Relaxed crystal structures

Na2Pb2Ge2O7 (P-3), relaxed in r2SCAN:
{"group": "P-3", "cell": {"a": 5.54, "c": 7.463}, "sites": [["Na", "2d", "1/3", "2/3", 0.4459], ["Pb", "2d", "1/3", "2/3", 0.8809], ["Ge", "2c", 0, 0, 0.2418], ["O", "1a", 0, 0, 0], ["O", "6g", 0.0533, 0.3269, 0.6948]]}

NaAlGeO4 (Cmc21), relaxed in r2SCAN:
{"group": "Cmc2_1", "cell": {"a": 2.879, "b": 9.497, "c": 9.537}, "sites": [["Na", "4a", 0, 0.3929, 0.25], ["Al", "4a", 0, 0.1413, 0.0794], ["Ge", "4a", 0, 0.1398, 0.4278], ["O", "4a", 0, 0.0703, 0.2544], ["O", "4a", 0, 0.4968, 0.0016], ["O", "4a", 0, 0.2347, 0.603], ["O", "4a", 0, 0.2333, 0.898]]}

NaCoGeO4 (Cmc21), relaxed in r2SCAN:
{"group": "Cmc2_1", "cell": {"a": 2.841, "b": 9.561, "c": 9.592}, "sites": [["Na", "4a", 0, 0.3907, 0.25], ["Co", "4a", 0, 0.1417, 0.0761], ["Ge", "4a", 0, 0.1354, 0.4283], ["O", "4a", 0, 0.0655, 0.2578], ["O", "4a", 0, 0.488, 0.0045], ["O", "4a", 0, 0.2377, 0.6073], ["O", "4a", 0, 0.2329, 0.9012]]}

NaCoGeO4 (C2/m), no spin, relaxed in r2SCAN:
{"group": "C2/m", "cell": {"a": 9.451, "b": 2.878, "c": 9.656, "beta": 89.97}, "sites": [["Na", "4i", 0.3941, 0, 0.2268], ["Co", "4i", 0.1392, 0, 0.0646], ["Ge", "4i", 0.1392, 0, 0.4188], ["O", "4i", 0.0655, 0, 0.2569], ["O", "2b", 0, 0.5, 0], ["O", "2d", 0, 0.5, 0.5], ["O", "4i", 0.2283, 0, 0.6002], ["O", "4i", 0.2383, 0, 0.8972]]}

NaGeNbO5 (C2/c), relaxed in r2SCAN:
{"group": "C2/c", "cell": {"a": 6.844, "b": 8.935, "c": 7.411, "beta": 114.81}, "sites": [["Na", "4e", 0, 0.6736, 0.25], ["Nb", "4a", 0, 0, 0], ["Ge", "4e", 0, 0.3173, 0.25], ["O", "4e", 0, 0.9339, 0.25], ["O", "8f", 0.6957, 0.0616, 0.9115], ["O", "8f", 0.9015, 0.2058, 0.3877]]}

NaCoGeO4 (Imma), relaxed in r2SCAN:
{"group": "Imma", "cell": {"a": 5.863, "b": 5.961, "c": 8.271}, "sites": [["Na", "4e", 0, 0.25, 0.3741], ["Co", "4a", 0, 0, 0], ["Ge", "4d", 0.25, 0.25, 0.75], ["O", "8h", 0, 0.9609, 0.234], ["O", "8i", 0.2109, 0.25, 0.9771]]}

NaGeAsO5 (Pbam), relaxed in r2SCAN:
{"group": "Pbam", "cell": {"a": 7.361, "b": 7.96, "c": 5.725}, "sites": [["Na", "4g", 0.1317, 0.1498, 0], ["As", "4f", 0, 0.5, 0.2404], ["Ge", "4h", 0.3977, 0.3527, 0.5], ["O", "4e", 0, 0, 0.2919], ["O", "4g", 0.1481, 0.4342, 0], ["O", "4h", 0.1524, 0.4142, 0.5], ["O", "8i", 0.3855, 0.1952, 0.2624]]}
